Relaxed structures from a DFT study of F on O's site next to N on O's site in ZnO (P63mc)

They can include metastable forms and reference structures, such as a clean host or a free molecule. Learned potentials proposed many of the starting structures, and made any amorphous part.

A periodic cell (FNO148Zn150, charge +1, net moment 1 μB), relaxed in HSE06:
300
Lattice="16.2469 0 0 -8.1234 14.0702 0 0 0 15.663" pbc="T T T"
Zn 1.604 4.689 0.006
Zn -3.229 13.12 0.008
Zn 6.488 13.149 0.004
Zn -0.188 1.982 0.061
Zn 3.409 1.959 0.063
Zn -6.491 12.951 0.062
N 0.051 1.85 1.955
O 3.276 1.86 1.992
O 6.5 1.874 1.978
O 9.743 1.881 1.976
O 12.984 1.888 1.974
O 1.579 4.639 1.995
O -1.643 4.697 1.975
O 4.85 4.682 1.98
O 8.108 4.694 1.977
O 11.356 4.7 1.975
O -3.257 7.506 1.976
O -0.001 7.493 1.979
O 3.237 7.491 1.981
O 6.489 7.509 1.979
O 9.736 7.515 1.977
O -4.872 10.317 1.978
O -1.619 10.311 1.979
O 1.63 10.315 1.979
O 4.879 10.334 1.981
O 8.119 10.342 1.98
O -6.471 13.115 1.992
O -3.236 13.124 1.987
O 0.009 13.131 1.979
O 3.259 13.138 1.979
O 6.52 13.196 1.994
Zn 1.636 0.93 2.621
Zn 4.904 0.919 2.637
Zn 8.127 0.935 2.608
Zn 11.357 0.941 2.608
Zn 3.236 3.746 2.632
Zn 6.489 3.752 2.606
Zn 9.733 3.758 2.603
Zn 12.971 3.768 2.606
Zn 1.616 6.55 2.606
Zn -1.635 6.578 2.609
Zn 4.87 6.564 2.607
Zn 8.116 6.57 2.604
Zn 11.36 6.576 2.603
Zn -3.245 9.378 2.608
Zn 0.008 9.374 2.604
Zn 3.254 9.377 2.602
Zn 6.498 9.384 2.607
Zn 9.743 9.388 2.605
Zn -4.842 12.177 2.637
Zn -1.606 12.183 2.611
Zn 1.634 12.191 2.604
Zn 4.883 12.208 2.606
Zn 8.122 12.207 2.632
Zn 14.576 0.983 2.668
Zn -0.064 3.765 2.669
O 1.646 0.925 4.616
O 4.883 0.933 4.61
O 8.126 0.936 4.59
O 11.376 0.941 4.59
O 14.621 0.948 4.625
O -0.009 3.75 4.628
O 3.246 3.744 4.606
O 6.494 3.75 4.589
O 9.743 3.753 4.587
O 12.991 3.756 4.59
O -1.627 6.563 4.591
O 1.624 6.556 4.587
O 4.872 6.563 4.59
O 8.119 6.568 4.588
O 11.369 6.57 4.587
O -3.247 9.379 4.591
O 0.005 9.375 4.588
O 3.253 9.378 4.585
O 6.5 9.383 4.59
O 9.747 9.384 4.589
O -4.865 12.189 4.61
O -1.617 12.19 4.593
O 1.632 12.193 4.588
O 4.883 12.2 4.587
O 8.129 12.201 4.606
Zn 0.021 1.865 5.238
Zn 3.261 1.869 5.243
Zn 6.51 1.879 5.225
Zn 9.747 1.879 5.216
Zn 12.984 1.889 5.237
Zn -1.643 4.697 5.237
Zn 1.627 4.69 5.234
Zn 4.876 4.691 5.221
Zn 8.119 4.693 5.214
Zn 11.362 4.696 5.214
Zn -3.253 7.503 5.216
Zn 0 7.501 5.215
Zn 3.248 7.503 5.213
Zn 6.496 7.506 5.215
Zn 9.743 7.506 5.214
Zn -4.871 10.307 5.225
Zn -1.619 10.312 5.217
Zn 1.628 10.316 5.213
Zn 4.874 10.32 5.213
Zn 8.124 10.316 5.221
Zn -6.487 13.125 5.243
Zn -3.235 13.124 5.232
Zn 0.008 13.13 5.217
Zn 3.253 13.133 5.215
Zn 6.5 13.13 5.234
O 0.007 1.872 7.225
O 3.253 1.873 7.228
O 6.503 1.877 7.208
O 9.749 1.878 7.2
O 12.994 1.88 7.214
O -1.63 4.691 7.215
O 1.625 4.69 7.214
O 4.875 4.691 7.205
O 8.121 4.692 7.199
O 11.368 4.692 7.199
O -3.251 7.503 7.201
O 0 7.502 7.199
O 3.249 7.504 7.198
O 6.496 7.505 7.2
O 9.745 7.505 7.199
O -4.873 10.313 7.208
O -1.622 10.315 7.201
O 1.627 10.317 7.198
O 4.874 10.319 7.198
O 8.123 10.317 7.205
O -6.495 13.13 7.228
O -3.243 13.128 7.214
O 0.004 13.131 7.201
O 3.251 13.133 7.199
O 6.499 13.132 7.214
Zn 1.631 0.934 7.85
Zn 4.886 0.934 7.831
Zn 8.128 0.936 7.827
Zn 11.367 0.935 7.828
Zn 14.617 0.938 7.828
Zn -0.003 3.756 7.828
Zn 3.254 3.757 7.831
Zn 6.5 3.754 7.829
Zn 9.744 3.754 7.824
Zn 12.987 3.758 7.832
Zn -1.626 6.572 7.828
Zn 1.625 6.572 7.828
Zn 4.873 6.569 7.826
Zn 8.121 6.567 7.824
Zn 11.369 6.568 7.824
Zn -3.245 9.377 7.827
Zn 0.004 9.379 7.824
Zn 3.25 9.379 7.823
Zn 6.496 9.379 7.826
Zn 9.747 9.377 7.829
Zn -4.864 12.185 7.831
Zn -1.614 12.188 7.828
Zn 1.628 12.191 7.824
Zn 4.87 12.191 7.828
Zn 8.121 12.188 7.831
O 4.884 0.934 9.82
O 8.126 0.936 9.813
O 11.368 0.935 9.813
O 14.614 0.937 9.818
O -0.003 3.759 9.818
O 3.252 3.758 9.819
O 6.498 3.753 9.816
O 9.745 3.753 9.811
O 12.991 3.756 9.816
O -1.625 6.572 9.813
O 1.625 6.57 9.813
O 4.872 6.568 9.813
O 8.121 6.567 9.811
O 11.37 6.568 9.811
O -3.247 9.379 9.813
O 0.003 9.379 9.81
O 3.25 9.379 9.81
O 6.496 9.38 9.813
O 9.747 9.38 9.816
O -4.866 12.187 9.82
O -1.619 12.19 9.814
O 1.627 12.192 9.81
O 4.871 12.192 9.813
O 8.12 12.189 9.819
O 1.628 0.935 9.853
Zn -0.018 1.886 10.408
Zn 3.274 1.887 10.416
Zn 6.51 1.879 10.436
Zn 9.747 1.879 10.433
Zn 12.984 1.88 10.428
Zn -1.635 4.699 10.428
Zn 1.625 4.699 10.43
Zn 4.88 4.697 10.438
Zn 8.123 4.693 10.435
Zn 11.365 4.694 10.436
Zn -3.253 7.504 10.433
Zn 0 7.507 10.436
Zn 3.249 7.507 10.437
Zn 6.498 7.504 10.433
Zn 9.745 7.503 10.435
Zn -4.871 10.307 10.436
Zn -1.62 10.314 10.434
Zn 1.626 10.317 10.433
Zn 4.871 10.316 10.436
Zn 8.12 10.309 10.437
Zn -6.496 13.105 10.416
Zn -3.239 13.126 10.434
Zn 0.005 13.13 10.434
Zn 3.247 13.13 10.436
Zn 6.491 13.127 10.429
O -0.005 1.878 12.421
O 3.262 1.881 12.43
O 6.502 1.878 12.425
O 9.746 1.88 12.42
O 12.988 1.883 12.416
O -1.635 4.694 12.417
O 1.625 4.691 12.42
O 4.873 4.691 12.428
O 8.118 4.692 12.423
O 11.365 4.694 12.423
O -3.254 7.504 12.42
O 0 7.502 12.424
O 3.246 7.504 12.425
O 6.496 7.505 12.421
O 9.743 7.506 12.423
O -4.874 10.314 12.425
O -1.622 10.316 12.421
O 1.626 10.317 12.421
O 4.872 10.32 12.425
O 8.121 10.318 12.427
O -6.497 13.118 12.43
O -3.246 13.13 12.424
O 0.003 13.131 12.421
O 3.251 13.132 12.424
O 6.498 13.13 12.419
Zn 1.628 0.935 12.82
Zn 4.892 0.93 13.037
Zn 8.129 0.935 13.04
Zn 11.365 0.938 13.038
Zn 14.602 0.935 13.013
Zn -0.009 3.77 13.014
Zn 3.249 3.767 13.039
Zn 6.5 3.754 13.046
Zn 9.742 3.754 13.044
Zn 12.987 3.758 13.04
Zn -1.629 6.572 13.038
Zn 1.623 6.569 13.048
Zn 4.873 6.572 13.042
Zn 8.12 6.568 13.044
Zn 11.368 6.569 13.044
Zn -3.244 9.377 13.04
Zn 0.003 9.379 13.043
Zn 3.248 9.38 13.046
Zn 6.493 9.378 13.042
Zn 9.747 9.378 13.046
Zn -4.858 12.182 13.037
Zn -1.615 12.188 13.044
Zn 1.626 12.191 13.043
Zn 4.87 12.193 13.048
Zn 8.11 12.186 13.039
F 1.666 0.913 14.993
O 4.881 0.926 15.029
O 8.127 0.931 15.028
O 11.363 0.935 15.027
O 14.605 0.942 14.998
O 6.485 3.748 15.036
O -0.013 3.762 14.999
O 3.232 3.751 15.036
O 9.739 3.754 15.031
O 12.991 3.755 15.031
O -1.627 6.575 15.027
O 1.621 6.553 15.04
O 4.868 6.569 15.031
O 8.117 6.57 15.032
O 11.366 6.573 15.031
O -3.242 9.38 15.028
O 0.005 9.377 15.031
O 3.251 9.378 15.034
O 6.492 9.383 15.031
O 9.744 9.393 15.036
O -4.86 12.193 15.029
O -1.618 12.19 15.032
O 1.63 12.191 15.031
O 4.882 12.202 15.039
O 8.116 12.208 15.035
Zn 12.964 1.882 15.649
Zn 6.525 1.874 15.658
Zn 9.744 1.88 15.654
Zn -1.646 4.715 15.651
Zn 4.876 4.709 15.659
Zn 8.116 4.694 15.655
Zn 11.36 4.697 15.652
Zn -3.255 7.505 15.655
Zn -0.001 7.506 15.656
Zn 3.243 7.506 15.658
Zn 6.494 7.506 15.657
Zn 9.741 7.508 15.655
Zn -4.86 10.295 15.658
Zn -1.616 10.313 15.657
Zn 1.626 10.317 15.657
Zn 4.869 10.321 15.657
Zn 8.108 10.305 15.659
Zn 0.008 13.127 15.657
Zn 3.246 13.131 15.656

A periodic cell (FNO148Zn150), relaxed in HSE06:
300
Lattice="16.2469 0 0 -8.1234 14.0702 0 0 0 15.663" pbc="T T T"
Zn -0.011 1.882 0.021
Zn 12.997 1.876 0.002
Zn -1.63 4.693 0.005
Zn 1.613 4.696 0.021
Zn 4.886 4.698 0.014
Zn 11.373 4.69 0
Zn -3.25 7.503 0
Zn 0 7.504 0.002
Zn 9.748 7.504 0
Zn -6.5 13.118 0.015
Zn 6.498 13.13 -0.002
O 0 1.876 1.994
O 3.247 1.877 1.963
O 6.497 1.876 1.964
O 9.75 1.877 1.979
O 12.999 1.875 1.985
O -1.625 4.69 1.987
O 1.624 4.689 1.994
O 4.871 4.691 1.988
O 8.124 4.691 1.981
O 11.373 4.69 1.984
O -3.249 7.503 1.984
O 0.001 7.503 1.985
O 3.249 7.503 1.982
O 6.496 7.504 1.982
O 9.747 7.505 1.984
O -4.875 10.316 1.981
O -1.625 10.315 1.979
O 1.625 10.318 1.981
O 4.874 10.318 1.982
O 8.122 10.32 1.983
O -6.502 13.134 1.988
O -3.25 13.133 1.964
O 0.002 13.13 1.973
O 3.25 13.131 1.981
O 6.499 13.132 1.982
Zn 1.63 0.939 2.615
Zn 4.875 0.937 2.594
Zn 8.123 0.936 2.596
Zn 11.371 0.937 2.609
Zn 14.619 0.935 2.616
Zn 3.25 3.747 2.615
Zn 6.501 3.749 2.603
Zn -0.004 3.754 2.62
Zn 9.748 3.751 2.608
Zn 12.995 3.751 2.611
Zn -1.626 6.568 2.611
Zn 1.626 6.57 2.616
Zn 4.873 6.568 2.616
Zn 8.122 6.566 2.61
Zn 11.372 6.566 2.609
Zn -3.249 9.381 2.608
Zn 0 9.382 2.609
Zn 3.249 9.381 2.609
Zn 6.498 9.38 2.61
Zn 9.747 9.381 2.61
Zn -4.87 12.193 2.603
Zn -1.624 12.195 2.596
Zn 1.623 12.195 2.608
Zn 4.873 12.194 2.609
Zn 8.121 12.193 2.616
O 1.625 0.938 4.595
O 4.87 0.94 4.568
O 8.124 0.935 4.576
O 11.371 0.937 4.593
O 14.62 0.937 4.598
O -0.002 3.753 4.601
O 3.249 3.752 4.595
O 6.497 3.754 4.581
O 9.746 3.751 4.591
O 12.996 3.752 4.595
O -1.626 6.567 4.595
O 1.624 6.568 4.598
O 4.872 6.566 4.598
O 8.122 6.566 4.593
O 11.372 6.566 4.593
O -3.25 9.381 4.591
O -0.001 9.381 4.592
O 3.248 9.38 4.594
O 6.498 9.38 4.594
O 9.747 9.381 4.593
O -4.877 12.194 4.582
O -1.622 12.194 4.576
O 1.623 12.195 4.592
O 4.873 12.195 4.594
O 8.122 12.195 4.598
Zn 0 1.875 5.22
Zn 3.258 1.871 5.228
Zn 6.496 1.872 5.206
Zn 9.741 1.873 5.217
Zn 12.993 1.876 5.22
Zn -1.629 4.692 5.221
Zn 1.625 4.69 5.22
Zn 4.878 4.687 5.22
Zn 8.12 4.687 5.218
Zn 11.369 4.69 5.218
Zn -3.252 7.507 5.218
Zn -0.002 7.507 5.22
Zn 3.249 7.506 5.224
Zn 6.499 7.504 5.221
Zn 9.747 7.505 5.218
Zn -4.874 10.322 5.218
Zn -1.627 10.325 5.217
Zn 1.622 10.321 5.219
Zn 4.873 10.319 5.22
Zn 8.123 10.318 5.221
Zn -6.494 13.13 5.22
Zn -3.248 13.136 5.206
Zn -0.006 13.135 5.219
Zn 3.246 13.132 5.219
Zn 6.497 13.131 5.224
O -0.01 1.879 7.205
O 3.239 1.881 7.199
O 6.51 1.88 7.169
O 9.747 1.877 7.2
O 12.993 1.877 7.205
O -1.63 4.693 7.205
O 1.617 4.697 7.205
O 4.876 4.691 7.206
O 8.122 4.691 7.2
O 11.37 4.691 7.202
O -3.252 7.505 7.202
O -0.003 7.507 7.205
O 3.249 7.505 7.209
O 6.497 7.505 7.206
O 9.746 7.505 7.202
O -4.876 10.318 7.2
O -1.626 10.318 7.2
O 1.624 10.32 7.205
O 4.873 10.319 7.205
O 8.122 10.318 7.206
O -6.499 13.129 7.206
O -3.248 13.12 7.169
O -0.004 13.134 7.203
O 3.247 13.131 7.205
O 6.497 13.131 7.209
Zn 1.619 0.936 7.809
Zn 8.111 0.944 7.836
Zn 11.365 0.938 7.826
Zn 14.615 0.937 7.828
Zn 6.501 3.733 7.833
Zn -0.006 3.755 7.824
Zn 3.248 3.757 7.809
Zn 9.744 3.75 7.825
Zn 12.992 3.753 7.826
Zn -1.629 6.57 7.826
Zn 1.621 6.572 7.828
Zn 4.875 6.565 7.831
Zn 8.123 6.563 7.827
Zn 11.37 6.567 7.825
Zn -3.25 9.384 7.825
Zn -0.004 9.386 7.826
Zn 3.247 9.383 7.83
Zn 6.498 9.38 7.828
Zn 9.751 9.382 7.827
Zn -4.857 12.201 7.833
Zn -1.637 12.201 7.836
Zn 1.616 12.199 7.83
Zn 4.87 12.195 7.83
Zn 8.125 12.193 7.831
Zn 4.901 0.922 7.909
O 8.158 0.946 9.817
O 11.38 0.937 9.812
O 14.61 0.938 9.817
O 1.581 0.951 9.818
O -0.017 3.761 9.815
O 3.216 3.783 9.818
O 6.522 3.78 9.815
O 9.758 3.759 9.812
O 12.995 3.754 9.814
O -1.628 6.567 9.814
O 1.618 6.576 9.817
O 4.871 6.564 9.819
O 8.127 6.573 9.812
O 11.372 6.566 9.812
O -3.251 9.368 9.812
O 0.004 9.374 9.812
O 3.248 9.381 9.817
O 6.496 9.381 9.815
O 9.743 9.373 9.812
O -4.887 12.16 9.815
O -1.615 12.16 9.818
O 1.622 12.195 9.817
O 4.873 12.194 9.817
O 8.123 12.197 9.819
N 4.889 0.929 9.855
Zn 3.288 1.853 10.169
Zn -0.025 1.89 10.429
Zn 6.466 1.858 10.412
Zn 9.757 1.883 10.434
Zn 12.99 1.88 10.435
Zn -1.638 4.697 10.439
Zn 1.6 4.704 10.428
Zn 4.881 4.673 10.413
Zn 8.134 4.696 10.437
Zn 11.373 4.694 10.438
Zn -3.253 7.501 10.438
Zn -0.008 7.508 10.435
Zn 3.249 7.504 10.434
Zn 6.5 7.502 10.429
Zn 9.749 7.503 10.436
Zn -4.874 10.305 10.437
Zn -1.627 10.306 10.434
Zn 1.62 10.322 10.434
Zn 4.873 10.319 10.436
Zn 8.125 10.317 10.429
Zn -6.481 13.134 10.413
Zn -0.019 13.143 10.425
Zn 3.243 13.134 10.434
Zn 6.498 13.132 10.434
Zn -3.251 13.169 10.412
O -0.011 1.887 12.427
O 9.769 1.885 12.426
O 12.996 1.883 12.424
O -1.628 4.692 12.428
O 1.609 4.694 12.426
O 4.88 4.691 12.417
O 8.134 4.701 12.428
O 11.376 4.694 12.426
O -3.252 7.499 12.426
O -0.007 7.501 12.424
O 3.248 7.498 12.426
O 6.505 7.507 12.42
O 9.751 7.502 12.425
O -4.879 10.303 12.428
O -1.622 10.295 12.426
O 1.626 10.314 12.424
O 4.875 10.317 12.425
O 8.124 10.311 12.42
O -6.497 13.126 12.417
O 0.001 13.131 12.424
O 3.253 13.132 12.424
O 6.503 13.135 12.427
F 3.213 1.897 12.543
O 6.538 1.901 12.453
O -3.252 13.085 12.454
Zn 5.038 0.843 13.032
Zn 8.159 0.937 13.041
Zn 11.378 0.935 13.05
Zn 9.753 3.757 13.049
Zn 4.887 6.584 13.042
Zn -3.251 9.373 13.049
Zn 0.005 9.376 13.05
Zn 3.25 9.381 13.046
Zn 6.498 9.38 13.047
Zn -1.607 12.163 13.041
Zn 1.627 12.193 13.04
Zn 4.873 12.193 13.047
Zn 8.114 12.173 13.042
Zn 1.465 0.847 13.106
Zn 14.596 0.937 13.051
Zn -0.017 3.761 13.063
Zn 6.518 3.766 13.052
Zn 12.992 3.756 13.053
Zn 3.248 3.935 13.106
Zn -1.631 6.568 13.053
Zn 1.612 6.588 13.051
Zn 8.129 6.572 13.05
Zn 11.372 6.566 13.052
Zn 9.746 9.372 13.051
Zn -4.877 12.17 13.053
O 1.62 0.937 15.041
O 4.873 0.938 14.996
O 8.13 0.936 15.032
O 11.378 0.936 15.036
O 14.627 0.939 15.036
O 0.001 3.751 15.044
O 3.248 3.756 15.041
O 6.497 3.76 15.039
O 9.75 3.753 15.036
O 12.999 3.751 15.039
O -1.623 6.565 15.039
O 1.626 6.561 15.035
O 4.873 6.564 15.028
O 8.122 6.569 15.037
O 11.372 6.566 15.039
O -3.249 9.378 15.036
O 0.004 9.376 15.036
O 3.251 9.377 15.033
O 6.498 9.38 15.034
O 9.744 9.379 15.037
O -4.883 12.191 15.04
O -1.62 12.189 15.032
O 1.63 12.191 15.029
O 4.877 12.194 15.033
O 8.124 12.196 15.029
Zn 3.259 1.87 15.648
Zn 6.506 1.878 15.645
Zn -3.248 13.124 15.645
Zn 9.752 1.876 15.658
Zn 8.129 4.693 15.661
Zn 3.25 7.505 15.661
Zn 6.498 7.506 15.661
Zn -4.875 10.312 15.661
Zn -1.623 10.314 15.658
Zn 1.627 10.318 15.659
Zn 4.873 10.318 15.66
Zn 8.122 10.318 15.661
Zn 0.005 13.129 15.652
Zn 3.25 13.13 15.659

A periodic cell (FNO148Zn150, charge +1, net moment 1 μB), relaxed in DD-r2SCAN (23.1% exact exchange):
300
Lattice="16.1289 0 0 -8.0644 13.968 0 0 0 15.5288" pbc="T T T"
Zn -0.173 1.96 0.046
Zn 1.591 4.656 0.008
Zn -3.204 13.024 0.01
Zn 6.44 13.054 0.008
Zn 3.375 1.939 0.061
Zn -6.443 12.868 0.061
N 0.057 1.832 1.935
O 3.253 1.844 1.978
O 6.452 1.86 1.963
O 9.672 1.868 1.962
O 12.889 1.876 1.959
O 1.565 4.602 1.982
O 4.812 4.646 1.966
O -1.632 4.662 1.96
O 8.047 4.66 1.962
O 11.271 4.667 1.96
O -0.001 7.437 1.965
O 3.213 7.436 1.967
O -3.234 7.451 1.962
O 6.441 7.455 1.964
O 9.664 7.462 1.962
O -4.836 10.243 1.963
O -1.607 10.236 1.965
O 1.618 10.24 1.965
O 4.844 10.26 1.967
O 8.059 10.27 1.966
O -6.422 13.021 1.978
O -3.212 13.029 1.974
O 0.01 13.035 1.965
O 3.236 13.043 1.965
O 6.474 13.104 1.982
Zn 1.632 0.919 2.61
Zn 4.869 0.911 2.617
Zn 8.068 0.928 2.586
Zn 11.275 0.935 2.586
Zn 14.468 0.979 2.65
Zn 3.21 3.717 2.611
Zn 6.439 3.725 2.583
Zn 9.661 3.731 2.581
Zn 12.874 3.742 2.584
Zn -1.624 6.53 2.586
Zn 1.605 6.499 2.584
Zn 4.834 6.515 2.585
Zn 8.056 6.523 2.582
Zn 11.276 6.529 2.581
Zn -3.222 9.31 2.586
Zn 0.008 9.304 2.582
Zn 3.232 9.308 2.579
Zn 6.452 9.316 2.585
Zn 9.671 9.322 2.583
Zn -4.806 12.088 2.617
Zn -1.593 12.094 2.59
Zn 1.624 12.102 2.582
Zn 4.851 12.122 2.583
Zn 8.064 12.122 2.611
Zn -0.066 3.739 2.65
O 9.671 3.726 4.55
O 11.286 6.523 4.55
O 3.23 9.309 4.548
O 1.636 0.918 4.586
O 4.848 0.925 4.576
O 8.067 0.929 4.554
O 11.294 0.935 4.554
O 14.516 0.942 4.593
O -0.01 3.72 4.594
O 3.222 3.715 4.571
O 6.447 3.723 4.552
O 12.897 3.728 4.552
O -1.615 6.514 4.554
O 1.612 6.506 4.551
O 4.837 6.515 4.553
O 8.06 6.521 4.551
O -3.223 9.31 4.554
O 0.005 9.306 4.551
O 6.454 9.315 4.553
O 9.676 9.317 4.552
O -4.829 12.1 4.576
O -1.605 12.101 4.557
O 1.621 12.104 4.551
O 4.849 12.113 4.55
O 8.071 12.114 4.571
Zn 0.023 1.85 5.201
Zn 3.24 1.856 5.205
Zn 6.463 1.865 5.182
Zn 9.677 1.866 5.172
Zn 12.89 1.875 5.194
Zn -1.631 4.662 5.195
Zn 1.615 4.655 5.192
Zn 4.839 4.656 5.178
Zn 8.059 4.659 5.17
Zn 11.279 4.662 5.17
Zn -3.229 7.448 5.172
Zn 0.001 7.445 5.17
Zn 3.224 7.448 5.168
Zn 6.448 7.451 5.171
Zn 9.672 7.452 5.169
Zn -4.836 10.231 5.182
Zn -1.607 10.237 5.173
Zn 1.617 10.241 5.168
Zn 4.839 10.246 5.168
Zn 8.064 10.242 5.178
Zn -6.439 13.027 5.205
Zn -3.211 13.028 5.19
Zn 0.009 13.035 5.173
Zn 3.23 13.038 5.17
Zn 6.454 13.036 5.192
O 6.456 1.864 7.15
O 9.678 1.864 7.141
O 4.839 4.656 7.147
O 8.061 4.658 7.14
O 11.285 4.659 7.139
O -3.228 7.448 7.141
O 0 7.447 7.139
O 3.225 7.449 7.138
O 6.449 7.451 7.141
O 9.674 7.451 7.14
O -1.61 10.239 7.142
O 1.615 10.242 7.138
O 4.839 10.244 7.138
O 8.064 10.242 7.147
O 0.005 13.036 7.142
O 3.228 13.038 7.139
O 0.008 1.857 7.172
O 3.23 1.859 7.175
O 12.9 1.866 7.157
O -1.618 4.657 7.158
O 1.613 4.655 7.158
O -4.838 10.238 7.15
O -6.447 13.035 7.175
O -3.219 13.033 7.158
O 6.452 13.037 7.157
Zn 1.62 0.927 7.791
Zn 4.852 0.927 7.768
Zn 8.07 0.929 7.76
Zn 11.284 0.928 7.762
Zn 14.511 0.931 7.765
Zn -0.003 3.729 7.765
Zn 3.23 3.73 7.768
Zn 6.453 3.727 7.763
Zn 9.673 3.727 7.757
Zn 12.892 3.731 7.767
Zn -1.614 6.525 7.762
Zn 1.614 6.524 7.762
Zn 4.837 6.521 7.759
Zn 8.062 6.52 7.757
Zn 11.286 6.521 7.757
Zn -3.221 9.308 7.76
Zn 0.005 9.31 7.757
Zn 3.227 9.311 7.756
Zn 6.448 9.311 7.759
Zn 9.676 9.309 7.763
Zn -4.828 12.096 7.768
Zn -1.602 12.099 7.762
Zn 1.617 12.102 7.757
Zn 4.834 12.102 7.761
Zn 8.062 12.099 7.768
O 4.848 0.927 9.742
O 8.067 0.929 9.731
O 11.284 0.928 9.731
O 14.508 0.93 9.74
O -0.003 3.732 9.74
O 3.228 3.73 9.741
O 6.45 3.726 9.735
O 9.673 3.726 9.729
O 12.895 3.729 9.735
O -1.613 6.525 9.732
O 1.613 6.523 9.732
O 4.836 6.521 9.731
O 8.062 6.52 9.729
O 11.287 6.521 9.729
O -3.223 9.311 9.731
O 0.003 9.311 9.728
O 3.226 9.311 9.728
O 6.448 9.312 9.731
O 9.676 9.312 9.735
O -4.831 12.099 9.742
O -1.606 12.102 9.733
O 1.615 12.103 9.728
O 4.834 12.103 9.732
O 8.061 12.1 9.741
O 1.617 0.929 9.78
Zn -0.019 1.873 10.325
Zn 3.251 1.874 10.333
Zn 6.463 1.865 10.348
Zn 9.676 1.866 10.344
Zn 12.889 1.867 10.34
Zn -1.624 4.666 10.34
Zn 1.614 4.666 10.341
Zn 8.064 4.659 10.347
Zn 11.281 4.661 10.348
Zn -3.23 7.449 10.345
Zn 6.45 7.45 10.344
Zn 9.674 7.448 10.347
Zn 0 7.453 10.348
Zn 3.225 7.453 10.348
Zn -4.836 10.231 10.348
Zn -1.608 10.239 10.345
Zn 1.614 10.242 10.344
Zn 4.835 10.241 10.348
Zn -6.449 13.009 10.333
Zn -3.214 13.03 10.346
Zn 0.006 13.035 10.345
Zn 3.223 13.035 10.348
Zn 6.443 13.03 10.341
Zn 4.845 4.664 10.35
Zn 8.06 10.233 10.35
O -0.006 1.865 12.323
O 3.238 1.868 12.332
O 6.455 1.865 12.322
O 9.674 1.867 12.316
O 12.892 1.87 12.313
O -1.625 4.661 12.313
O 1.614 4.658 12.316
O 4.837 4.658 12.325
O 8.059 4.659 12.319
O 11.281 4.661 12.32
O -3.231 7.449 12.316
O 0 7.448 12.32
O 3.223 7.45 12.321
O 6.449 7.451 12.317
O 9.672 7.452 12.319
O -4.839 10.238 12.322
O -1.611 10.241 12.317
O 1.614 10.242 12.317
O 4.837 10.245 12.321
O 8.062 10.243 12.325
O -6.45 13.023 12.332
O -3.221 13.034 12.321
O 0.003 13.036 12.317
O 3.227 13.037 12.32
O 6.45 13.034 12.316
Zn 1.616 0.929 12.719
Zn 4.858 0.922 12.927
Zn 8.07 0.928 12.93
Zn 11.281 0.931 12.928
Zn 14.493 0.928 12.901
Zn -0.009 3.745 12.901
Zn 3.225 3.741 12.93
Zn 6.452 3.727 12.936
Zn 9.671 3.727 12.933
Zn 12.892 3.731 12.93
Zn -1.618 6.526 12.928
Zn 1.612 6.522 12.938
Zn 4.837 6.524 12.932
Zn 8.061 6.52 12.933
Zn 11.285 6.522 12.933
Zn -3.22 9.309 12.93
Zn 0.003 9.311 12.932
Zn 3.224 9.312 12.935
Zn 6.445 9.309 12.932
Zn 9.675 9.31 12.936
Zn -4.822 12.093 12.927
Zn -1.603 12.099 12.933
Zn 1.615 12.103 12.932
Zn 4.834 12.104 12.938
Zn 8.05 12.098 12.93
F 1.65 0.909 14.867
O 4.843 0.918 14.904
O 8.067 0.924 14.902
O 11.281 0.929 14.901
O 14.5 0.934 14.87
O -0.011 3.735 14.871
O 3.206 3.722 14.911
O 6.436 3.72 14.911
O 9.667 3.727 14.905
O 12.897 3.728 14.905
O -1.615 6.527 14.901
O 1.61 6.506 14.914
O 4.832 6.521 14.905
O 8.057 6.522 14.906
O 11.283 6.526 14.905
O -3.219 9.313 14.902
O 0.005 9.309 14.905
O 3.227 9.31 14.908
O 6.445 9.316 14.905
O 9.673 9.327 14.911
O -4.825 12.108 14.904
O -1.606 12.101 14.906
O 1.618 12.102 14.905
O 4.847 12.113 14.914
O 8.057 12.124 14.91
Zn 6.475 1.86 15.525
Zn 9.672 1.866 15.521
Zn 12.873 1.867 15.515
Zn -1.632 4.679 15.516
Zn 4.838 4.674 15.526
Zn 8.055 4.66 15.521
Zn 11.277 4.663 15.518
Zn -3.231 7.451 15.521
Zn -0.001 7.452 15.523
Zn 3.219 7.452 15.525
Zn 6.446 7.452 15.523
Zn 9.669 7.455 15.521
Zn -4.825 10.224 15.525
Zn -1.604 10.238 15.524
Zn 1.614 10.242 15.523
Zn 4.833 10.247 15.525
Zn 8.048 10.234 15.526
Zn 0.009 13.031 15.524
Zn 3.223 13.036 15.523
